Relaxed crystal structures

Ag2SiTe2S (Cmc21), relaxed in r2SCAN:
{"group": "Cmc2_1", "cell": {"a": 13.152, "b": 7.387, "c": 6.663}, "sites": [["Ag", "8b", 0.1353, 0.1615, 0], ["Si", "4a", 0, 0.362, 0.497], ["Te", "8b", 0.1588, 0.2032, 0.4084], ["S", "4a", 0, 0.3724, 0.845]]}
